Relaxed structures: Fm-3m InTe(100) on P6/mmm ZrB2(10-11)

3 cells of InTe(100) on 4 of ZrB2(10-11), with [001] along [1-210]; the film is strained by +2.1% and −3.6% in the plane and +1.0% along its normal. The learned potential PET-MAD placed the film on the substrate, for up to three pairs of terminations. DFT then relaxed up to 6 Å on each side of the interface, with the rest of the substrate held and the rest of the film rigid, and the same atoms of each slab alone.

The interface (48 B, 12 In, 12 Te and 24 Zr atoms), relaxed in r2SCAN+rVV10:
96
Lattice="6.3291 0 0 -3.1646 8.965 0 0 0 38.4" pbc="T T F"
B 0.002 2.47 7.604
B 3.166 2.47 7.604
B -1.581 6.952 7.604
B 1.584 6.952 7.604
Zr 1.583 0.571 7.852
Zr 4.747 0.571 7.852
Zr 0.001 5.054 7.852
Zr 3.165 5.054 7.852
B 1.584 3.08 8.081
B 4.749 3.08 8.081
B 0.002 7.563 8.081
B 3.166 7.563 8.081
B 1.583 4.227 9.63
B 4.747 4.227 9.63
B 0.001 8.71 9.63
B 3.165 8.71 9.63
Zr 0 2.265 10.026
Zr 3.164 2.265 10.026
Zr -1.583 6.747 10.026
Zr 1.582 6.747 10.026
B 1.582 0.307 10.335
B 4.747 0.307 10.335
B 0 4.79 10.335
B 3.164 4.79 10.335
B 1.583 1.422 11.805
B 4.747 1.422 11.805
B 0 5.905 11.805
B 3.165 5.905 11.805
Zr 1.582 3.949 12.16
Zr 4.747 3.949 12.16
Zr 0 8.432 12.16
Zr 3.165 8.432 12.16
B 0 1.976 12.517
B 3.165 1.976 12.517
B -1.582 6.459 12.517
B 1.582 6.459 12.517
B 0 3.093 13.963
B 3.165 3.093 13.963
B -1.582 7.576 13.963
B 1.582 7.576 13.963
Zr 1.58 1.128 14.319
Zr 4.747 1.127 14.321
Zr 0.001 5.61 14.33
Zr 3.163 5.606 14.332
B 1.58 3.653 14.689
B 4.748 3.656 14.69
B 0 8.137 14.676
B 3.161 8.138 14.677
B -0.001 0.288 16.143
B 3.165 0.288 16.137
B -1.58 4.769 16.174
B 1.581 4.771 16.174
Zr -0.003 2.817 16.496
Zr 3.162 2.813 16.483
Zr -1.585 7.303 16.463
Zr 1.581 7.303 16.481
B 1.578 0.859 16.831
B 4.748 0.856 16.843
B 0 5.336 16.884
B 3.166 5.333 16.884
B 1.59 1.973 18.267
B 4.735 1.98 18.277
B -0.006 6.464 18.31
B 3.17 6.486 18.292
Zr 3.162 0.061 18.64
Zr 0.011 0.059 18.661
Zr 1.599 4.494 18.733
Zr -1.595 4.542 18.757
B -0.003 2.496 18.925
B 3.167 2.483 18.898
B -1.586 7.035 18.876
B 1.57 6.969 18.901
Te 1.565 7.95 20.948
Te 0.051 2.116 21.197
In -1.634 7.668 21.197
In 3.125 1.926 21.299
Te 3.16 4.83 21.402
In 0.062 5.125 21.481
In -0.893 7.773 24.025
Te 2.916 1.68 24.331
In -0.311 1.742 24.419
Te -0.287 4.88 24.394
In 2.843 4.743 24.507
Te 2.625 7.721 24.697
Te -0.381 1.764 27.554
Te 2.784 4.753 27.554
Te -0.381 7.741 27.554
In 2.785 1.765 27.751
In -0.379 4.753 27.751
In 2.785 7.742 27.751
In -0.381 1.766 30.572
In 2.783 4.754 30.572
In -0.381 7.742 30.572
Te 2.78 1.766 30.881
Te -0.385 4.755 30.881
Te 2.78 7.743 30.881

The strained slab of Fm-3m InTe(100) alone (12 In and 12 Te atoms), relaxed in r2SCAN+rVV10:
24
Lattice="6.3291 0 0 -3.1646 8.965 0 0 0 23.04" pbc="T T F"
Te -0.452 1.712 6.63
Te 2.713 4.7 6.63
Te -0.451 7.689 6.631
In 2.72 1.713 6.991
In -0.446 4.701 6.991
In 2.721 7.689 6.991
In -0.449 1.715 9.76
In 2.716 4.703 9.76
In -0.448 7.691 9.76
Te 2.716 1.715 9.98
Te -0.449 4.703 9.98
Te 2.716 7.692 9.98
Te -0.451 1.72 13.063
Te 2.713 4.708 13.063
Te -0.451 7.696 13.063
In 2.715 1.72 13.259
In -0.45 4.708 13.259
In 2.715 7.697 13.259
In -0.452 1.721 16.08
In 2.712 4.709 16.08
In -0.452 7.698 16.08
Te 2.709 1.722 16.39
Te -0.456 4.71 16.39
Te 2.709 7.698 16.39
